Relaxed surfaces of PtSnO4 (P2/m)

Miller indices refer to the conventional cell with roughly a = 4.5 Å, b = 3.2 Å, c = 4.7 Å, beta = 90.3°. A slab's termination, or an adsorbate's site, needn't be the most stable one. Unless it was free, the lattice is the bulk crystal's, which may come from another functional.

A (10-1) slab (20 O, 5 Pt and 5 Sn atoms), relaxed in r2SCAN:
30
Lattice="3.1969 0 0 0 6.5394 0 0 0 29.9284" pbc="T T F"
O 1.598 3.581 7.137
O 0 1.311 8.058
Pt 0 3.337 8.315
Sn 1.598 0.069 8.468
O 0 5.327 8.502
O 1.598 3.051 9.58
O 1.598 0.174 10.481
O 0 4.591 11.548
Sn 1.598 3.302 11.631
Pt 0 0.043 11.699
O 0 2.03 11.812
O 1.598 6.456 12.908
O 1.598 3.46 13.726
O 0 1.371 14.867
Sn 1.598 0.095 14.964
Pt 0 3.365 14.964
O 0 5.359 15.061
O 1.598 3.27 16.203
O 1.598 0.274 17.021
O 0 4.701 18.116
Pt 0 0.147 18.23
Sn 1.598 3.428 18.297
O 0 2.139 18.381
O 1.598 0.017 19.448
O 1.598 3.679 20.349
O 0 1.403 21.426
Sn 1.598 0.121 21.46
Pt 0 3.393 21.613
O 0 5.419 21.87
O 1.598 3.149 22.791

A (10-2) slab (20 O, 5 Pt and 5 Sn atoms), relaxed in r2SCAN with the first 12 atoms held:
30
Lattice="3.1969 0 0 0 10.3185 0 0 0 25.177" pbc="T T F"
Pt 0 2.074 10.623
O 0 3.942 11.32
O 1.598 8.724 11.57
Sn 1.598 5.172 11.668
O 1.598 1.621 11.767
O 0 6.403 12.016
Pt 0 8.271 12.713
O 0 10.138 13.41
O 1.598 4.602 13.66
Sn 1.598 1.05 13.758
O 1.598 7.818 13.857
O 0 2.281 14.106
O 0 2.047 6.892
O 1.598 6.743 7.417
Sn 1.598 3.083 7.514
O 0 4.416 7.748
Pt 0 6.238 8.5
O 0 8.123 9.189
O 1.598 2.501 9.475
Sn 1.598 9.267 9.646
O 1.598 5.723 9.669
O 0 0.241 9.792
Pt 0 4.141 14.823
O 0 5.973 15.567
O 1.598 0.541 15.77
Sn 1.598 7.286 15.85
O 1.598 3.715 15.933
O 0 8.302 16.505
Pt 0 0.768 16.959
O 1.598 0.959 18.062
